Relaxed point defects in InLaTe2 (R-3m)

Each is one defect in a periodic cell, named by the atoms that it adds and removes. Nearby atoms may have rearranged, and its site needn't be the most stable one. Unless it was free, the lattice is the bulk crystal's, which may come from another functional.

One Te vacancy (In16La16Te31), relaxed in r2SCAN+rVV10:
63
Lattice="9.1726 -5.2958 -8.0157 0 10.5916 -8.0157 18.3451 10.5916 -8.0157" pbc="T T T"
Te 22.936 13.242 -21.859
La 25.174 14.534 -20.085
La 22.915 10.586 -20.001
La 20.625 14.552 -20.001
Te 20.603 11.895 -18.185
In 9.173 5.296 -16.02
In 13.784 5.276 -15.958
In 22.906 5.276 -15.958
In 11.461 9.299 -15.958
In 16.076 9.282 -16.023
In 20.614 9.282 -16.023
In 18.345 13.211 -16.023
In 16.022 17.199 -15.958
In 18.345 5.287 -15.897
In 13.751 13.244 -15.897
Te 9.173 2.647 -13.828
Te 13.754 2.651 -13.843
Te 18.345 2.735 -13.831
Te 6.879 6.62 -13.828
Te 11.467 6.62 -13.828
Te 16.042 6.636 -13.804
Te 20.649 6.636 -13.804
Te 9.173 10.586 -13.843
Te 13.767 10.575 -13.804
Te 18.345 10.592 -13.798
Te 11.541 14.52 -13.831
Te 16.071 14.564 -13.804
La 11.516 3.943 -12.069
La 9.173 8.002 -12.069
La 13.775 -0.006 -11.986
La 16.065 3.961 -11.986
La 18.345 7.942 -11.956
La 6.882 11.933 -11.986
La 11.463 11.933 -11.986
La 16.05 11.916 -11.956
La 9.173 -0.002 -11.949
La 4.584 7.945 -11.949
La 13.761 7.945 -11.949
Te 16.087 1.304 -10.17
Te 9.173 13.28 -10.17
Te 6.916 1.382 -10.087
Te 11.429 1.382 -10.087
Te 4.655 5.298 -10.087
Te 13.69 5.298 -10.087
Te 18.345 5.291 -10.113
Te 6.912 9.207 -10.087
Te 11.434 9.207 -10.087
Te 16.047 9.265 -10.099
Te 20.643 9.265 -10.099
Te 13.755 13.242 -10.113
Te 18.345 13.245 -10.099
In 9.173 3.524 -9.1
In 7.638 6.182 -9.1
In 10.707 6.182 -9.1
In 6.884 -1.292 -7.943
In 4.594 2.652 -7.881
In 2.323 6.608 -7.943
Te 4.578 -0.017 -5.788
Te 6.804 3.929 -5.815
Te 2.274 3.973 -5.788
La 9.173 5.296 -4.118
La 2.295 1.325 -3.94
Te 4.59 2.65 -2.098
